Relaxed structures: Y0.5Bi0.5InO3/KTa0.75Sb0.25O3 on KTa0.75Sb0.25O3(001)

Each layer is strained to the substrate's lattice, and an alloy is one ordered cell. In a superlattice, the layers' middles were held while the interfaces relaxed.

Bulk Y0.5Bi0.5InO3, strained in its (001) plane, started from a⁻a⁻c⁺ tilts (Y0.5Bi0.5InO3), relaxed in r2SCAN:
{"group": "P2_1/m", "cell": {"a": 5.634, "b": 8.3, "c": 5.634, "beta": 90.0}, "sites": [["Bi", "2e", 0.0151, 0.25, 0.5424], ["In", "2a", 0, 0, 0], ["In", "2d", 0.5, 0, 0.5], ["O", "2e", 0.1385, 0.75, 0.041], ["O", "2e", 0.3722, 0.75, 0.5627], ["O", "4f", 0.1952, 0.075, 0.3023], ["O", "4f", 0.3196, 0.0658, 0.8148], ["Y", "2e", 0.4823, 0.25, 0.0527]]}

Bulk Y0.5Bi0.5InO3, strained in its (001) plane, started from a⁻a⁻c⁻ tilts (Y0.5Bi0.5InO3), relaxed in r2SCAN:
{"group": "Pmma", "cell": {"a": 8.49, "b": 5.634, "c": 5.634}, "sites": [["Bi", "2f", 0.25, 0.5, 0.0382], ["In", "2a", 0, 0, 0], ["In", "2d", 0, 0.5, 0.5], ["O", "2e", 0.25, 0, 0.8559], ["O", "2f", 0.25, 0.5, 0.6208], ["O", "8l", 0.0825, 0.2448, 0.2547], ["Y", "2e", 0.25, 0, 0.4682]]}

A superlattice of the two layers (6 Bi, 13 In, 11 K, 72 O, 3 Sb, 8 Ta and 7 Y atoms), relaxed in r2SCAN:
120
Lattice="5.634 0 0 0 5.634 0 0.0007 0.0013 48.8747" pbc="T T T"
O 3.929 0.997 0.012
O 4.687 3.888 0.015
O 0.094 0.015 1.921
K 2.781 5.604 2.049
O 2.702 2.823 2.059
K 5.63 2.77 2.067
O 1.392 1.386 4.039
O 4.223 1.39 3.973
Sb 2.804 2.808 3.98
O 1.382 4.225 4.039
O 4.225 4.229 3.971
Ta 0 5.624 4.004
O 2.828 2.815 5.975
K 5.627 2.812 5.981
K 2.817 5.631 5.98
O 5.612 5.631 5.976
Ta 0 0 7.963
O 1.409 1.409 7.963
O 4.226 1.409 7.963
Ta 2.817 2.817 7.963
O 1.409 4.226 7.963
O 4.226 4.226 7.963
O 0 0.001 9.954
K 2.817 0.001 9.951
K 0 2.818 9.952
O 2.817 2.818 9.953
Ta 0 0.001 11.945
O 1.408 1.409 11.945
O 4.227 1.409 11.945
Sb 2.817 2.818 11.945
O 1.408 4.227 11.945
O 4.226 4.227 11.945
O 0 0.001 13.935
K 2.817 0.001 13.938
K 0 2.818 13.938
O 2.817 2.818 13.936
O 1.401 1.413 15.895
Ta 2.811 2.817 15.916
O 1.398 4.224 15.887
Ta 0.011 5.631 15.938
O 4.212 1.414 15.962
O 4.211 4.227 15.953
K 2.801 0.004 17.894
K 0.004 2.809 17.879
O 2.676 2.84 17.926
O 0.102 5.628 17.908
O 4.194 1.367 19.699
O 4.316 4.171 19.709
Ta 5.568 0.028 19.934
Sb 2.843 2.862 19.894
O 1.427 1.407 20.115
O 1.56 4.38 20.173
O 3.159 2.634 21.785
O 5.11 5.623 21.813
K 0.047 2.978 21.931
Y 2.782 0.358 22.085
O 1.33 1.536 23.416
O 1.932 4.624 23.552
In 2.826 2.824 23.996
In 0.118 5.614 24.013
O 3.913 1.02 24.291
O 4.568 3.948 24.578
Y 2.964 5.357 25.926
Bi 5.596 2.594 26.039
O 0.831 0.227 26.091
O 2.141 3.191 26.074
O 3.901 1.082 27.444
O 4.589 3.923 27.493
In 0.027 0.008 28.12
In 2.859 2.825 28.121
O 1.142 1.698 28.748
O 1.805 4.567 28.725
Y 2.716 0.299 30.22
O 3.556 2.457 30.19
Bi 0.116 3.068 30.181
O 4.857 5.41 30.184
O 1.1 1.705 31.651
O 1.801 4.592 31.727
In 0.001 0.001 32.274
In 2.818 2.818 32.274
O 3.834 1.045 32.82
O 4.535 3.932 32.897
O 0.781 0.232 34.349
Bi 5.55 2.58 34.349
O 2.098 3.172 34.349
Y 2.917 5.339 34.349
O 4.535 3.932 35.801
O 3.834 1.045 35.878
In 0.001 0.001 36.424
In 2.818 2.818 36.424
O 1.1 1.705 37.047
O 1.801 4.592 36.971
Y 2.718 0.298 38.499
O 3.538 2.465 38.499
Bi 0.086 3.057 38.499
O 4.854 5.405 38.499
O 1.108 1.704 39.943
O 1.789 4.581 40.005
In 0.008 0.005 40.569
In 2.818 2.824 40.574
O 3.851 1.063 41.131
O 4.512 3.965 41.231
O 0.824 0.247 42.62
Bi 5.54 2.581 42.647
O 2.114 3.181 42.645
Y 2.954 5.345 42.674
O 3.932 1.081 44.147
O 4.607 3.915 44.16
In 0.09 0.011 44.682
In 2.809 2.815 44.69
O 1.905 4.639 45.217
O 1.194 1.652 45.404
O 3.474 2.531 46.748
Y 2.729 0.333 46.805
Bi 5.625 3.082 46.832
O 4.994 5.44 46.786
O 1.632 4.576 48.333
O 1.103 1.547 48.356
Ta 5.526 0.005 48.848
In 2.823 2.869 48.846
